Relaxed structures from a DFT study of interstitial H in amorphous In-Ga-Zn oxide (In:Ga:Zn = 1:3:6)

They can include metastable forms and reference structures, such as a clean host or a free molecule. Learned potentials proposed many of the starting structures, and made any amorphous part.

A periodic cell (Ga21HIn7O84Zn42, charge -1), relaxed in r2SCAN:
155
Lattice="12.4726 0 0 0 12.4726 0 0 0 12.4726" pbc="T T T"
O 5.951 6.026 0.027
Zn 1.94 2.035 0.107
O 11.985 5.684 0.053
O 2.737 5.881 0.118
O 5.798 11.514 0.197
Ga 2.53 9.287 0.323
Zn 9.586 11.959 0.344
Ga 10.109 6.306 0.442
O 8.202 0.905 0.532
Zn 12.189 8.891 0.677
Ga 8.842 8.971 0.672
O 11.711 10.826 0.691
O 3.574 0.896 0.794
O 11.245 2.543 0.935
In 9.194 2.778 1.342
O 7.43 3.808 1.264
O 4.747 3.682 1.476
Zn 12.003 0.766 1.578
O 1.638 3.317 1.577
Zn 3.051 4.721 1.573
Zn 6.585 7.311 1.641
O 8.617 7.285 1.628
Zn 7.004 12.313 1.623
In 12.171 4.403 1.742
O 10.109 5.01 1.774
Zn 2.19 11.565 1.842
Ga 4.405 1.959 2.034
O 1.835 9.526 1.998
O 9.066 10.233 1.971
O 10.312 0.072 2.255
O 11.426 8.804 2.422
Ga 10.893 10.623 2.409
Ga 6.217 4.312 2.514
O 6.032 1.32 2.55
O 5.251 8.473 2.635
O 1.047 0.364 2.684
O 0.581 6.271 2.765
H 9.666 2.583 3.111
O 6.318 6.004 3.118
Zn 9.094 6.115 3.111
O 6.686 11.102 3.053
O 3.477 5.243 3.398
Ga 5.19 10.125 3.369
O 3.546 11.021 3.439
In 1.284 2.244 3.522
O 3.44 1.946 3.635
O 12.136 3.548 3.642
Ga 12.076 7.609 3.563
Zn 4.7 6.934 3.738
Zn 8.164 9.965 3.674
Zn 2.334 9.138 3.773
Zn 1.953 6.131 4.113
O 10.962 10.916 4.202
Ga 6.5 1.781 4.274
O 5.942 3.571 4.274
In 9.74 0.163 4.369
O 8.52 4.843 4.407
O 10.7 6.665 4.38
Zn 3.71 0.159 4.518
Zn 3.951 3.693 4.464
Zn 9.385 3.159 4.698
O 3.134 7.678 4.727
O 8.008 8.33 4.654
O 8.205 1.596 4.783
Zn 11.629 4.977 4.827
O 0.624 8.56 4.855
O 5.542 9.998 5.278
O 8.38 11.234 5.321
O 5.449 0.746 5.388
Zn 11.999 10.053 5.494
O 1.24 2.073 5.569
In 6.95 5.33 5.552
Zn 9.578 7.645 5.613
O 0.791 5.654 5.703
O 5.681 6.976 5.756
Zn 6.624 11.708 5.798
O 10.726 0.935 5.948
Ga 6.617 8.575 5.872
O 10.625 3.86 6.112
O 3.457 4.163 6.2
Zn 11.923 2.431 6.337
O 3.137 12.07 6.365
Zn 1.319 0.396 6.483
Zn 3.911 7.26 6.543
O 10.537 9.093 6.514
Zn 1 7.497 6.562
Zn 4.201 10.498 6.724
O 0.327 11.198 6.837
Ga 1.885 4.73 6.9
O 8.686 6.434 6.945
Zn 8.995 10.323 6.866
Zn 4.572 0.726 7.225
O 6.489 4.393 7.314
Zn 9.778 4.935 7.412
O 7.564 9.056 7.397
Zn 4.733 3.73 7.519
O 2.506 6.437 7.534
O 4.412 8.839 7.542
Zn 11.212 12.388 7.5
O 5.718 11.649 7.649
O 0.052 1.316 7.864
O 0.387 8.57 8.02
Ga 11.135 9.285 8.302
O 4.208 2.09 8.38
O 1.241 3.966 8.4
Ga 8.273 7.624 8.361
Zn 1.251 10.597 8.385
O 10.1 11.041 8.367
Zn 6.352 5.133 9.127
O 9.84 8.214 9.137
O 10.309 4.72 9.191
In 1.211 1.97 9.408
Zn 2.892 5.76 9.394
Ga 4.252 8.816 9.353
O 4.452 4.482 9.54
O 7.063 6.887 9.476
Ga 6.032 11.617 9.456
Zn 12.249 4.723 9.594
O 2.58 9.693 9.554
O 1.29 12.189 9.671
Zn 1.036 8.309 9.9
O 7.521 0.071 9.972
Ga 4.34 2.7 10.119
O 1.037 6.245 10.108
O 4.011 7.193 10.064
O 11.984 9.802 10.112
O 5.639 9.885 10.12
Zn 9.247 11.671 10.062
O 4.501 12.387 10.273
O 7.297 3.933 10.374
O 12.28 3.029 10.537
Ga 9.103 4.351 10.533
Zn 2.876 11.431 10.502
O 2.703 2.339 10.826
Zn 10.258 9.071 10.803
O 10.613 0.225 11.103
Zn 7.693 1.657 11.168
In 0.037 11.559 11.323
O 5.61 2.137 11.441
Zn 7.319 6.878 11.375
O 9.427 2.77 11.46
O 8.998 5.882 11.535
Ga 11.23 1.989 11.577
O 9.087 10.38 11.657
Zn 4.31 6.819 11.921
Ga 4.859 0.482 11.988
Ga 1.104 6.342 11.968
O 1.161 8.244 12.014
Ga 5.745 9.793 12.004
Zn 6.338 4.098 12.143
O 0.397 0.941 12.243
O 2.148 11.034 12.277
O 10.439 8.111 12.447
O 4.217 8.81 12.366
O 7.086 8.617 12.465

A periodic cell (Ga21HIn7O84Zn42, charge -1), relaxed in HSE06:
155
Lattice="12.4726 0 0 0 12.4726 0 0 0 12.4726" pbc="T T T"
O 5.962 6.04 0.028
Zn 1.942 2.033 0.08
O 12.001 5.684 0.065
O 2.741 5.897 0.136
O 5.797 11.523 0.179
Ga 2.529 9.288 0.317
Ga 10.123 6.306 0.439
Zn 9.586 11.95 0.353
O 8.205 0.9 0.54
Zn 12.196 8.898 0.702
Ga 8.851 8.971 0.673
O 11.719 10.835 0.706
O 3.584 0.925 0.765
O 11.221 2.549 0.927
O 7.431 3.795 1.274
In 9.18 2.752 1.352
O 4.744 3.688 1.483
Zn 11.988 0.774 1.573
O 1.63 3.315 1.559
Zn 3.043 4.716 1.579
Zn 6.593 7.309 1.645
O 8.618 7.291 1.624
Zn 6.979 12.313 1.618
In 12.164 4.397 1.736
O 10.122 5.024 1.771
Zn 2.145 11.535 1.851
Ga 4.396 1.967 2.024
O 1.837 9.51 1.994
O 9.077 10.232 1.972
O 10.305 0.075 2.269
O 11.433 8.817 2.445
Ga 10.895 10.629 2.422
O 6.015 1.318 2.541
Ga 6.213 4.309 2.512
O 5.254 8.468 2.638
O 1.04 0.372 2.666
O 0.576 6.273 2.776
O 6.673 11.089 3.044
H 9.685 2.594 3.104
O 6.314 5.994 3.12
Zn 9.111 6.111 3.107
O 3.47 5.239 3.407
Ga 5.186 10.114 3.374
In 1.285 2.238 3.501
O 3.54 10.998 3.455
O 3.433 1.945 3.621
O 12.162 3.555 3.625
Ga 12.076 7.608 3.57
Zn 4.694 6.93 3.729
Zn 8.159 9.97 3.668
Zn 2.327 9.146 3.782
Zn 1.95 6.135 4.117
O 11.004 10.952 4.204
Ga 6.495 1.777 4.256
O 5.941 3.562 4.266
In 9.749 0.162 4.377
O 8.514 4.854 4.416
O 10.707 6.663 4.383
Zn 3.708 0.157 4.511
Zn 3.952 3.691 4.464
O 8.021 8.332 4.646
O 8.202 1.588 4.737
Zn 9.361 3.163 4.715
O 3.134 7.678 4.723
Zn 11.646 4.972 4.822
O 0.625 8.555 4.862
O 5.557 9.989 5.278
O 8.391 11.233 5.311
O 5.457 0.736 5.366
O 1.201 2.015 5.526
In 6.943 5.341 5.536
Zn 11.998 10.047 5.502
Zn 9.58 7.636 5.617
O 0.799 5.651 5.714
O 5.69 6.982 5.752
Zn 6.633 11.705 5.784
Ga 6.637 8.569 5.857
O 10.666 0.941 5.982
O 10.632 3.859 6.101
O 3.425 4.086 6.21
Zn 11.913 2.403 6.323
O 3.148 12.077 6.363
Zn 1.319 0.371 6.485
Zn 3.914 7.289 6.534
O 10.534 9.092 6.513
Zn 0.994 7.488 6.573
Zn 4.231 10.508 6.724
Ga 1.889 4.729 6.909
Zn 8.993 10.318 6.864
O 0.316 11.184 6.861
O 8.705 6.437 6.956
Zn 4.588 0.721 7.204
O 6.492 4.426 7.294
Zn 9.782 4.922 7.411
O 7.568 9.044 7.386
Zn 4.745 3.742 7.513
O 2.526 6.422 7.526
Zn 11.209 12.386 7.506
O 4.371 8.853 7.557
O 5.736 11.645 7.646
O 0.065 1.304 7.859
O 0.364 8.547 8.034
Ga 11.123 9.28 8.297
O 4.352 2.083 8.383
O 1.21 3.955 8.383
Ga 8.28 7.623 8.36
Zn 1.194 10.599 8.445
O 10.094 11.033 8.37
Zn 6.356 5.144 9.117
O 9.837 8.224 9.143
O 10.304 4.721 9.193
In 1.177 1.976 9.413
Zn 2.907 5.781 9.396
Ga 4.235 8.83 9.364
O 4.449 4.487 9.525
O 7.076 6.893 9.478
Ga 6.022 11.623 9.454
Zn 12.248 4.723 9.594
O 2.565 9.697 9.576
O 1.268 12.202 9.699
Zn 1.031 8.303 9.909
O 7.517 0.059 9.973
Ga 4.35 2.706 10.105
O 1.047 6.239 10.121
O 4.012 7.211 10.079
O 11.995 9.823 10.107
O 5.627 9.895 10.12
Zn 9.245 11.661 10.066
O 4.492 12.379 10.273
O 7.299 3.962 10.373
O 12.259 3.023 10.534
Ga 9.104 4.353 10.534
Zn 2.858 11.439 10.513
O 2.7 2.34 10.783
Zn 10.284 9.066 10.811
O 10.607 0.225 11.113
Zn 7.696 1.641 11.168
In 0.025 11.571 11.341
O 5.615 2.142 11.429
O 9.412 2.766 11.448
Zn 7.336 6.887 11.377
O 9.016 5.882 11.537
Ga 11.21 1.99 11.578
O 9.108 10.373 11.659
Zn 4.314 6.833 11.936
Ga 4.864 0.494 11.973
Ga 1.114 6.345 11.977
O 1.158 8.243 12.023
Ga 5.749 9.799 11.999
Zn 6.363 4.116 12.143
O 0.384 0.952 12.241
O 2.137 11.032 12.288
O 4.22 8.828 12.377
O 10.451 8.111 12.458
O 7.097 8.634 12.459

A periodic cell (Ga21HIn7O84Zn42, charge +1), relaxed in r2SCAN:
155
Lattice="12.4726 0 0 0 12.4726 0 0 0 12.4726" pbc="T T T"
O 7.028 8.609 0.018
Zn 1.894 2.064 0.134
O 11.966 5.7 0.121
O 2.732 5.832 0.122
O 5.939 5.991 0.175
O 5.653 11.479 0.164
H 8.43 4.984 0.26
Ga 2.472 9.31 0.345
Zn 9.586 11.874 0.353
O 8.086 0.746 0.462
Zn 12.105 8.838 0.533
Ga 8.792 8.994 0.649
Ga 10.182 6.401 0.664
O 11.67 10.797 0.706
O 3.52 0.949 0.774
O 10.97 2.612 0.928
O 7.59 3.755 1.292
O 4.833 3.687 1.451
Zn 11.962 0.821 1.582
O 1.582 3.336 1.649
Zn 3.056 4.706 1.607
Zn 6.874 12.186 1.554
In 9.021 2.244 1.661
Zn 6.616 7.333 1.724
O 8.631 7.365 1.708
In 12.084 4.343 1.802
Zn 2.205 11.587 1.921
Ga 4.388 1.971 2.022
O 10.195 5.204 2.031
O 1.835 9.565 2.039
O 9.16 10.252 1.974
O 10.185 0.343 2.186
O 11.456 8.621 2.335
Ga 10.992 10.419 2.396
O 5.992 1.244 2.48
Ga 6.316 4.314 2.516
O 1.012 0.415 2.66
O 5.228 8.38 2.686
O 0.616 6.131 2.847
O 6.687 10.963 2.966
O 6.565 5.963 3.223
Zn 9.016 6.078 3.294
O 3.608 5.226 3.397
Ga 5.161 10.065 3.354
O 3.619 11.1 3.385
O 3.444 1.976 3.635
In 1.234 2.247 3.593
Ga 12.097 7.497 3.571
Zn 8.167 9.925 3.633
O 11.908 3.396 3.704
Zn 2.323 9.008 3.748
O 8.479 1.834 3.831
Zn 4.798 6.852 3.818
Ga 6.644 1.778 4.121
Zn 2.047 6.064 4.138
O 11.191 11.041 4.067
O 6.01 3.526 4.244
In 9.833 0.147 4.281
Zn 3.854 0.207 4.484
Zn 4.019 3.664 4.511
O 10.715 6.672 4.478
O 8.701 4.636 4.618
O 8.033 8.338 4.669
O 3.163 7.638 4.761
O 0.616 8.532 4.822
Zn 11.65 4.968 4.851
Zn 9.671 3.012 5.134
O 8.429 11.317 5.234
O 5.676 0.796 5.348
O 5.551 9.974 5.26
Zn 12.059 10.061 5.451
O 1.292 2.124 5.633
In 7.058 5.278 5.609
O 0.852 5.662 5.694
Zn 9.613 7.697 5.66
O 5.718 6.921 5.776
Zn 6.632 11.626 5.786
O 10.436 1.26 5.894
Ga 6.615 8.544 5.866
O 3.497 4.271 6.207
O 3.213 12.123 6.296
O 10.84 4.032 6.407
O 10.535 9.215 6.449
Zn 1.369 0.403 6.469
Zn 3.924 7.215 6.569
Zn 0.995 7.501 6.554
Zn 12.228 2.759 6.712
Zn 4.184 10.492 6.702
Zn 8.96 10.381 6.835
O 0.28 11.267 6.795
Ga 1.913 4.776 6.95
O 8.672 6.505 6.968
Zn 4.651 0.746 7.193
Zn 11.107 0.066 7.346
O 6.516 4.413 7.383
O 7.539 9.11 7.383
Zn 4.756 3.751 7.52
O 4.391 8.832 7.528
Zn 9.841 5.123 7.557
O 2.499 6.456 7.62
O 5.713 11.627 7.611
O 0.035 1.258 7.873
O 0.363 8.614 7.987
O 0.972 3.871 8.215
Ga 11.127 9.389 8.244
O 4.215 2.099 8.339
O 10.088 11.146 8.294
Ga 8.262 7.702 8.373
Zn 1.163 10.637 8.398
O 9.852 8.3 9.07
Zn 6.282 5.213 9.16
Ga 4.214 8.801 9.339
O 10.226 4.987 9.396
Ga 5.987 11.578 9.429
In 1.122 1.922 9.479
O 4.394 4.484 9.526
Zn 2.938 5.837 9.481
O 2.536 9.656 9.541
Zn 12.199 4.736 9.633
O 7.209 6.874 9.572
O 1.275 12.189 9.699
O 7.484 0.011 9.919
Zn 0.983 8.301 9.878
Zn 9.244 11.713 10.025
Ga 4.289 2.694 10.083
O 1.047 6.21 10.127
O 4.172 7.179 10.108
O 11.973 9.843 10.101
O 5.596 9.863 10.108
O 4.449 12.376 10.223
O 12.172 3.025 10.528
O 7.173 4.093 10.486
Ga 9.002 4.27 10.537
Zn 2.857 11.371 10.496
Zn 10.218 9.142 10.743
O 2.649 2.37 10.823
O 10.594 0.163 11.142
Zn 7.624 1.55 11.132
O 9.31 2.586 11.151
O 5.569 2.109 11.405
Zn 7.194 6.848 11.447
In 0.036 11.591 11.361
Ga 11.08 1.996 11.57
O 9.021 10.353 11.652
Ga 4.766 0.474 11.949
O 8.863 5.538 12.022
Ga 1.093 6.308 11.997
Zn 4.302 6.829 12.019
O 1.15 8.22 12.004
Ga 5.676 9.762 11.984
Zn 6.198 3.984 12.23
O 0.306 1.024 12.264
O 10.344 8.075 12.341
O 2.089 11.05 12.28
O 4.156 8.799 12.41

A periodic cell (Ga21HIn7O84Zn42, charge +1), relaxed in HSE06:
155
Lattice="12.4726 0 0 0 12.4726 0 0 0 12.4726" pbc="T T T"
O 7.041 8.622 0.003
Zn 1.898 2.062 0.11
O 11.983 5.694 0.124
O 2.734 5.848 0.135
O 5.659 11.486 0.147
O 5.947 6.002 0.165
H 8.458 4.979 0.255
Ga 2.475 9.309 0.335
Zn 9.583 11.868 0.35
O 8.091 0.741 0.468
Zn 12.132 8.848 0.587
Ga 8.804 8.99 0.643
O 3.535 0.977 0.748
Ga 10.197 6.4 0.658
O 11.677 10.808 0.726
O 10.945 2.611 0.931
O 7.598 3.744 1.304
O 4.84 3.695 1.458
Zn 11.95 0.828 1.586
O 1.585 3.334 1.633
Zn 3.055 4.706 1.608
Zn 6.855 12.186 1.551
In 9.012 2.224 1.669
Zn 6.625 7.324 1.718
O 8.634 7.361 1.685
In 12.092 4.343 1.794
Zn 2.15 11.551 1.93
Ga 4.387 1.981 2.012
O 10.22 5.22 2.03
O 1.825 9.541 2.025
O 9.152 10.251 1.967
O 10.179 0.34 2.207
O 11.448 8.646 2.369
Ga 10.972 10.437 2.407
O 5.984 1.248 2.47
Ga 6.323 4.307 2.52
O 1.004 0.415 2.66
O 5.243 8.377 2.685
O 0.61 6.15 2.851
O 6.668 10.969 2.974
O 6.564 5.954 3.219
Zn 9.029 6.067 3.289
O 3.597 5.226 3.402
Ga 5.16 10.051 3.362
O 3.592 11.047 3.414
O 3.441 1.969 3.621
In 1.244 2.242 3.575
Ga 12.094 7.505 3.583
Zn 8.159 9.94 3.633
O 11.954 3.408 3.679
O 8.467 1.826 3.831
Zn 4.795 6.849 3.806
Zn 2.321 9.05 3.766
Ga 6.633 1.774 4.108
Zn 2.043 6.085 4.134
O 11.182 11.056 4.076
O 6.007 3.518 4.237
In 9.827 0.153 4.294
Zn 3.84 0.193 4.472
Zn 4.02 3.665 4.502
O 10.719 6.671 4.483
O 8.683 4.637 4.628
O 3.166 7.649 4.748
O 8.042 8.343 4.66
Zn 11.661 4.963 4.839
O 0.618 8.542 4.83
Zn 9.625 3.005 5.174
O 8.43 11.32 5.235
O 5.672 0.785 5.326
O 5.561 9.963 5.262
Zn 12.048 10.067 5.458
O 1.261 2.085 5.601
In 7.058 5.292 5.612
O 0.855 5.664 5.696
Zn 9.612 7.694 5.658
O 5.726 6.924 5.77
Zn 6.63 11.626 5.773
O 10.39 1.254 5.913
Ga 6.631 8.537 5.853
O 3.472 4.204 6.212
O 3.216 12.126 6.292
O 10.841 4.025 6.389
O 10.529 9.213 6.45
Zn 1.362 0.385 6.465
Zn 3.923 7.247 6.554
Zn 0.985 7.496 6.562
Zn 12.235 2.752 6.702
Zn 4.206 10.5 6.704
Zn 8.956 10.376 6.835
O 0.266 11.26 6.816
Ga 1.913 4.776 6.944
O 8.685 6.507 6.974
Zn 4.658 0.743 7.171
Zn 11.101 0.072 7.359
O 6.521 4.425 7.368
O 7.543 9.094 7.374
Zn 4.761 3.76 7.518
O 4.356 8.843 7.541
Zn 9.855 5.117 7.551
O 2.513 6.443 7.605
O 5.723 11.627 7.611
O 0.04 1.257 7.875
O 0.339 8.595 7.998
O 0.964 3.87 8.202
Ga 11.114 9.382 8.239
O 4.318 2.091 8.346
O 10.082 11.14 8.295
Ga 8.266 7.699 8.374
Zn 1.108 10.645 8.449
O 9.846 8.307 9.078
Zn 6.3 5.201 9.155
Ga 4.197 8.814 9.347
O 10.232 4.979 9.39
Ga 5.978 11.585 9.428
In 1.099 1.925 9.482
O 4.4 4.485 9.515
Zn 2.948 5.845 9.471
Zn 12.207 4.732 9.637
O 7.213 6.872 9.57
O 2.522 9.667 9.555
O 1.254 12.208 9.727
Zn 0.982 8.3 9.881
O 7.481 12.47 9.922
Zn 9.243 11.698 10.03
Ga 4.297 2.697 10.072
O 1.053 6.208 10.133
O 4.149 7.199 10.119
O 5.582 9.873 10.107
O 11.985 9.867 10.091
O 4.444 12.37 10.229
O 12.168 3.018 10.534
O 7.19 4.102 10.491
Ga 9.014 4.264 10.534
Zn 2.84 11.385 10.503
O 2.646 2.375 10.786
Zn 10.258 9.123 10.754
Zn 7.631 1.542 11.125
O 9.316 2.577 11.126
O 10.593 0.162 11.152
O 5.573 2.116 11.396
Zn 7.209 6.854 11.444
In 0.027 11.602 11.379
Ga 11.073 1.994 11.576
O 9.049 10.339 11.647
Ga 4.777 0.485 11.939
O 8.887 5.527 12.021
Ga 1.102 6.314 11.998
Zn 4.302 6.839 12.024
O 1.147 8.222 12.01
Ga 5.682 9.766 11.977
Zn 6.215 3.995 12.234
O 0.296 1.03 12.273
O 2.079 11.047 12.289
O 10.374 8.077 12.36
O 4.162 8.814 12.418

A periodic cell (Ga21HIn7O84Zn42, charge +1), relaxed in r2SCAN:
155
Lattice="12.4726 0 0 0 12.4726 0 0 0 12.4726" pbc="T T T"
O 7.064 8.616 0
Zn 1.832 2.081 0.113
O 12.017 5.683 0.095
O 2.764 5.847 0.117
O 5.984 6.004 0.166
O 5.637 11.468 0.155
Ga 2.503 9.288 0.315
Zn 9.588 11.859 0.336
O 8.107 0.704 0.453
H 10.301 3.73 0.52
Ga 10.119 6.38 0.555
Zn 12.214 8.838 0.664
Ga 8.81 8.993 0.657
O 3.501 0.924 0.77
O 10.734 2.895 0.77
O 11.683 10.894 0.83
O 7.565 3.655 1.398
O 4.831 3.677 1.467
Zn 6.849 12.166 1.536
O 1.605 3.347 1.638
Zn 3.105 4.715 1.588
Zn 12.062 0.395 1.669
Zn 6.632 7.296 1.688
O 8.634 7.369 1.701
In 8.92 2.148 1.779
In 12.222 4.517 1.864
Zn 2.317 11.566 1.871
Ga 4.378 1.962 2.006
O 10.248 5.235 1.969
O 1.814 9.527 1.996
O 9.142 10.296 1.98
O 10.238 0.517 2.257
O 11.463 8.616 2.416
O 5.976 1.218 2.486
Ga 10.94 10.35 2.469
Ga 6.291 4.283 2.558
O 1.129 0.319 2.75
O 5.262 8.361 2.669
O 0.694 6.235 2.838
O 6.672 10.972 2.973
O 6.576 5.939 3.233
Zn 9.022 6.027 3.236
O 3.619 5.222 3.402
Ga 5.174 10.03 3.363
O 3.604 11.024 3.399
O 3.439 1.953 3.627
In 1.234 2.225 3.551
Ga 12.115 7.498 3.648
Zn 8.134 9.932 3.646
O 11.972 3.442 3.653
Zn 2.334 9.047 3.736
Zn 4.818 6.849 3.806
O 8.414 1.786 3.933
O 11.187 11.073 4.09
Ga 6.571 1.744 4.153
Zn 2.088 6.086 4.161
In 9.824 0.159 4.341
O 5.984 3.505 4.285
Zn 3.796 0.171 4.476
Zn 3.992 3.644 4.506
O 10.722 6.64 4.488
O 8.694 4.625 4.608
O 3.188 7.667 4.74
O 8.028 8.349 4.675
Zn 11.639 4.935 4.871
O 0.64 8.557 4.86
Zn 9.575 2.997 5.219
O 5.549 9.964 5.266
O 8.41 11.319 5.25
O 5.607 0.761 5.365
Zn 12.047 10.062 5.477
O 1.245 2.083 5.594
In 7.044 5.267 5.604
Zn 9.596 7.674 5.648
O 0.848 5.665 5.677
O 5.717 6.915 5.775
Zn 6.613 11.622 5.814
Ga 6.611 8.537 5.878
O 10.416 1.269 5.956
O 3.482 4.229 6.208
O 3.177 12.098 6.296
Zn 1.337 0.377 6.446
O 10.827 4.008 6.389
O 10.522 9.194 6.445
Zn 3.925 7.223 6.553
Zn 0.997 7.498 6.579
Zn 12.195 2.714 6.686
Zn 4.166 10.482 6.7
Zn 8.95 10.363 6.835
O 0.25 11.257 6.83
Ga 1.906 4.768 6.93
O 8.651 6.504 6.966
Zn 4.591 0.741 7.212
Zn 11.096 0.06 7.408
O 6.505 4.386 7.375
O 7.532 9.111 7.39
Zn 4.744 3.73 7.53
Zn 9.838 5.133 7.528
O 4.39 8.827 7.524
O 2.5 6.449 7.592
O 5.683 11.634 7.618
O 0.044 1.248 7.879
O 0.336 8.594 8.006
O 0.99 3.853 8.2
Ga 11.104 9.37 8.249
O 10.074 11.121 8.3
O 4.146 2.093 8.368
Ga 8.23 7.693 8.389
Zn 1.128 10.647 8.438
O 9.829 8.29 9.086
Zn 6.296 5.203 9.157
O 10.296 4.885 9.309
Ga 4.215 8.804 9.334
In 1.201 1.947 9.422
Ga 5.982 11.58 9.43
O 4.402 4.483 9.52
Zn 2.938 5.821 9.454
O 7.093 6.922 9.544
O 2.532 9.675 9.528
Zn 12.217 4.701 9.626
O 1.269 12.219 9.74
Zn 0.994 8.297 9.876
O 7.485 12.467 9.929
Zn 9.221 11.644 10.034
Ga 4.315 2.708 10.117
O 1.059 6.197 10.098
O 4.097 7.197 10.111
O 5.592 9.865 10.099
O 11.983 9.86 10.107
O 4.446 12.377 10.22
O 7.202 4.08 10.472
Ga 9.04 4.345 10.545
Zn 2.861 11.376 10.493
O 12.258 2.986 10.558
O 2.667 2.361 10.848
Zn 10.275 9.048 10.778
O 9.337 2.584 11.014
O 10.596 0.135 11.121
Zn 7.643 1.586 11.088
O 5.598 2.098 11.412
Zn 7.345 6.801 11.444
In 0.03 11.598 11.369
Ga 11.067 1.961 11.489
O 9.074 10.328 11.644
O 9.001 5.775 11.717
Ga 4.771 0.48 11.942
Ga 1.13 6.303 11.962
Zn 4.357 6.81 11.989
O 1.159 8.224 11.986
Ga 5.706 9.747 11.971
Zn 6.4 4.052 12.267
O 2.08 11.042 12.276
O 0.184 1.05 12.408
O 4.187 8.79 12.406
O 10.449 8.148 12.45

A periodic cell (Ga21HIn7O84Zn42, charge +1), relaxed in HSE06:
155
Lattice="12.4726 0 0 0 12.4726 0 0 0 12.4726" pbc="T T T"
Zn 1.837 2.081 0.095
O 12.047 5.687 0.102
O 2.77 5.864 0.131
O 5.636 11.473 0.14
O 5.995 6.015 0.156
Ga 2.505 9.292 0.305
Zn 9.577 11.842 0.328
O 8.1 0.687 0.455
Ga 10.138 6.371 0.53
O 3.514 0.953 0.744
H 10.309 3.734 0.656
Zn 12.232 8.849 0.697
Ga 8.826 8.978 0.651
O 10.697 2.853 0.796
O 11.68 10.904 0.839
O 7.564 3.636 1.411
O 4.835 3.681 1.479
Zn 6.821 12.16 1.534
O 1.612 3.35 1.627
Zn 3.113 4.714 1.59
Zn 12.037 0.423 1.664
Zn 6.647 7.286 1.687
O 8.65 7.348 1.681
In 8.896 2.113 1.778
In 12.262 4.551 1.87
O 10.266 5.201 1.923
Zn 2.266 11.534 1.889
Ga 4.376 1.968 1.998
O 1.81 9.508 1.987
O 9.136 10.281 1.971
O 10.218 0.497 2.281
O 11.462 8.644 2.439
O 5.969 1.222 2.481
Ga 10.925 10.371 2.473
Ga 6.293 4.273 2.564
O 1.112 0.331 2.737
O 5.278 8.361 2.671
O 0.694 6.264 2.845
O 6.654 10.977 2.985
O 6.564 5.929 3.229
Zn 9.058 5.998 3.208
O 3.606 5.222 3.41
Ga 5.172 10.019 3.37
O 3.588 10.993 3.415
In 1.242 2.224 3.536
O 3.436 1.947 3.615
O 12.023 3.473 3.635
Zn 8.129 9.948 3.644
Ga 12.115 7.518 3.657
Zn 2.33 9.07 3.748
Zn 4.813 6.848 3.796
O 8.404 1.779 3.933
Ga 6.563 1.741 4.145
O 11.174 11.078 4.098
Zn 2.086 6.103 4.169
O 5.982 3.496 4.283
In 9.819 0.161 4.355
Zn 3.79 0.163 4.471
Zn 3.993 3.646 4.499
O 10.725 6.637 4.47
O 8.681 4.63 4.601
O 3.191 7.675 4.735
O 8.036 8.358 4.667
Zn 11.653 4.938 4.873
O 0.641 8.565 4.87
Zn 9.544 2.993 5.228
O 5.609 0.75 5.347
O 5.555 9.954 5.269
O 8.413 11.322 5.254
Zn 12.04 10.069 5.485
O 1.209 2.046 5.564
In 7.047 5.283 5.591
Zn 9.595 7.667 5.635
O 0.852 5.67 5.687
O 5.726 6.92 5.768
Zn 6.612 11.618 5.805
Ga 6.627 8.532 5.864
O 10.387 1.263 5.967
O 3.455 4.165 6.215
O 3.181 12.103 6.295
Zn 1.335 0.363 6.45
O 10.82 3.998 6.369
O 10.52 9.184 6.442
Zn 3.93 7.249 6.545
Zn 0.997 7.496 6.593
Zn 12.187 2.695 6.671
Zn 4.186 10.489 6.704
Zn 8.95 10.351 6.832
Ga 1.906 4.763 6.931
O 0.239 11.251 6.851
O 8.668 6.505 6.965
Zn 4.605 0.734 7.195
O 6.519 4.403 7.35
Zn 11.093 0.061 7.415
O 7.536 9.095 7.38
Zn 4.759 3.742 7.52
Zn 9.84 5.117 7.524
O 4.356 8.837 7.541
O 2.516 6.436 7.578
O 5.694 11.627 7.618
O 0.047 1.246 7.884
O 0.316 8.579 8.018
O 0.979 3.852 8.194
Ga 11.092 9.358 8.24
O 10.072 11.11 8.298
O 4.261 2.089 8.368
Ga 8.237 7.688 8.384
Zn 1.072 10.66 8.494
Zn 6.315 5.192 9.147
O 9.827 8.294 9.091
O 10.296 4.879 9.303
Ga 4.198 8.819 9.345
In 1.159 1.957 9.437
Zn 2.953 5.831 9.446
Ga 5.973 11.581 9.431
O 4.409 4.486 9.505
O 7.101 6.918 9.534
O 2.52 9.688 9.543
Zn 12.218 4.706 9.627
O 1.246 12.241 9.771
Zn 0.999 8.299 9.88
O 7.482 12.453 9.926
Zn 9.222 11.635 10.034
Ga 4.32 2.712 10.103
O 1.069 6.198 10.103
O 4.075 7.219 10.127
O 5.583 9.87 10.102
O 11.995 9.886 10.101
O 4.439 12.368 10.224
O 7.215 4.09 10.476
Ga 9.05 4.343 10.544
Zn 2.841 11.391 10.503
O 12.238 2.991 10.569
O 2.66 2.37 10.81
Zn 10.309 9.039 10.782
O 9.331 2.58 10.996
O 10.589 0.141 11.135
Zn 7.642 1.578 11.074
O 5.598 2.101 11.398
Zn 7.357 6.806 11.433
In 0.016 11.615 11.386
Ga 11.046 1.973 11.505
O 9.093 10.31 11.636
O 9.021 5.785 11.695
Ga 4.778 0.489 11.931
Ga 1.149 6.315 11.957
Zn 4.36 6.824 11.998
O 1.16 8.229 11.99
Ga 5.713 9.749 11.969
Zn 6.42 4.067 12.272
O 2.068 11.043 12.289
O 0.176 1.062 12.407
O 4.192 8.807 12.418
O 10.474 8.144 12.457
O 7.076 8.625 12.47
